Relaxed crystal structures

Bi17W3O34 (P1), relaxed in r2SCAN+U:
{"group": "P1", "cell": {"a": 10.341, "b": 10.463, "c": 10.461, "alpha": 108.44, "beta": 105.95, "gamma": 113.5}, "sites": [["Bi", "1a", 0, 0, 0], ["Bi", "1a", 0.0115, 0.3308, 0.8562], ["Bi", "1a", 0.1686, 0.063, 0.6854], ["Bi", "1a", 0.2251, 0.387, 0.5405], ["Bi", "1a", 0.2546, 0.7393, 0.4792], ["Bi", "1a", 0.335, 0.103, 0.3966], ["Bi", "1a", 0.411, 0.8191, 0.1866], ["Bi", "1a", 0.4549, 0.1437, 0.0653], ["Bi", "1a", 0.5175, 0.4861, 0.9263], ["Bi", "1a", 0.5844, 0.848, 0.8497], ["Bi", "1a", 0.6783, 0.5384, 0.6707], ["Bi", "1a", 0.715, 0.9201, 0.5848], ["Bi", "1a", 0.7627, 0.2514, 0.457], ["Bi", "1a", 0.8078, 0.5926, 0.359], ["Bi", "1a", 0.8768, 0.9402, 0.2773], ["Bi", "1a", 0.9031, 0.3014, 0.1601], ["Bi", "1a", 0.9681, 0.6614, 0.083], ["W", "1a", 0.0783, 0.6682, 0.7689], ["W", "1a", 0.3243, 0.4261, 0.2467], ["W", "1a", 0.6215, 0.2153, 0.8178], ["O", "1a", 0.05, 0.9364, 0.2024], ["O", "1a", 0.064, 0.2517, 0.0797], ["O", "1a", 0.1554, 0.8752, 0.8316], ["O", "1a", 0.1778, 0.6722, 0.9479], ["O", "1a", 0.1985, 0.6453, 0.6787], ["O", "1a", 0.2218, 0.5031, 0.3558], ["O", "1a", 0.2881, 0.272, 0.667], ["O", "1a", 0.2765, 0.7947, 0.3016], ["O", "1a", 0.2942, 0.2906, 0.372], ["O", "1a", 0.3264, 0.5337, 0.1437], ["O", "1a", 0.3311, 0.2602, 0.1139], ["O", "1a", 0.4476, 0.0638, 0.6453], ["O", "1a", 0.3851, 0.0226, 0.2101], ["O", "1a", 0.517, 0.276, 0.9359], ["O", "1a", 0.4984, 0.8075, 0.6099], ["O", "1a", 0.5429, 0.6063, 0.7883], ["O", "1a", 0.5255, 0.5514, 0.3845], ["O", "1a", 0.5928, 0.2839, 0.5137], ["O", "1a", 0.6421, 0.4118, 0.8101], ["O", "1a", 0.66, 0.1187, 0.9462], ["O", "1a", 0.6391, 0.9975, 0.4022], ["O", "1a", 0.6779, 0.3311, 0.2518], ["O", "1a", 0.7632, 0.6424, 0.1138], ["O", "1a", 0.7763, 0.8838, 0.7923], ["O", "1a", 0.7586, 0.1486, 0.7271], ["O", "1a", 0.8167, -0.0223, 0.0711], ["O", "1a", 0.8706, 0.3852, 0.9881], ["O", "1a", 0.8921, 0.5881, 0.5779], ["O", "1a", 0.9128, 0.6739, 0.8614], ["O", "1a", 0.9896, 0.1959, 0.4033], ["O", "1a", 1.0184, 0.8951, 0.4581], ["O", "1a", 0.9463, 0.4129, 0.6941], ["O", "1a", 0.9771, 0.568, 0.2991], ["O", "1a", 0.9934, 0.1076, 0.7137]]}

NiWO4 (P2/c), relaxed in HSE06:
{"group": "P2/c", "cell": {"a": 4.612, "b": 5.674, "c": 4.901, "beta": 89.99}, "sites": [["Ni", "2e", 0, 0.159, 0.25], ["W", "2f", 0.5, 0.6797, 0.25], ["O", "4g", 0.2428, 0.1243, 0.598], ["O", "4g", 0.2824, 0.392, 0.0674]]}

LuWO4 (P-1), relaxed in r2SCAN+U:
{"group": "P-1", "cell": {"a": 5.018, "b": 5.706, "c": 5.215, "alpha": 87.38, "beta": 95.39, "gamma": 90.88}, "sites": [["Lu", "2i", 0.0096, 0.1723, 0.2312], ["W", "2i", 0.4871, 0.6375, 0.2827], ["O", "2i", 0.2516, 0.1467, 0.6156], ["O", "2i", 0.7601, 0.128, 0.882], ["O", "2i", 0.3027, 0.4012, 0.0703], ["O", "2i", 0.7399, 0.3711, 0.4356]]}

CaWO4 (I41/a), relaxed in r2SCAN+U:
{"group": "I4_1/a", "origin": 2, "cell": {"a": 5.246, "c": 11.328}, "sites": [["Ca", "4b", 0, 0.25, 0.625], ["W", "4a", 0, 0.25, 0.125], ["O", "16f", 0.1545, 0.0091, 0.2111]]}
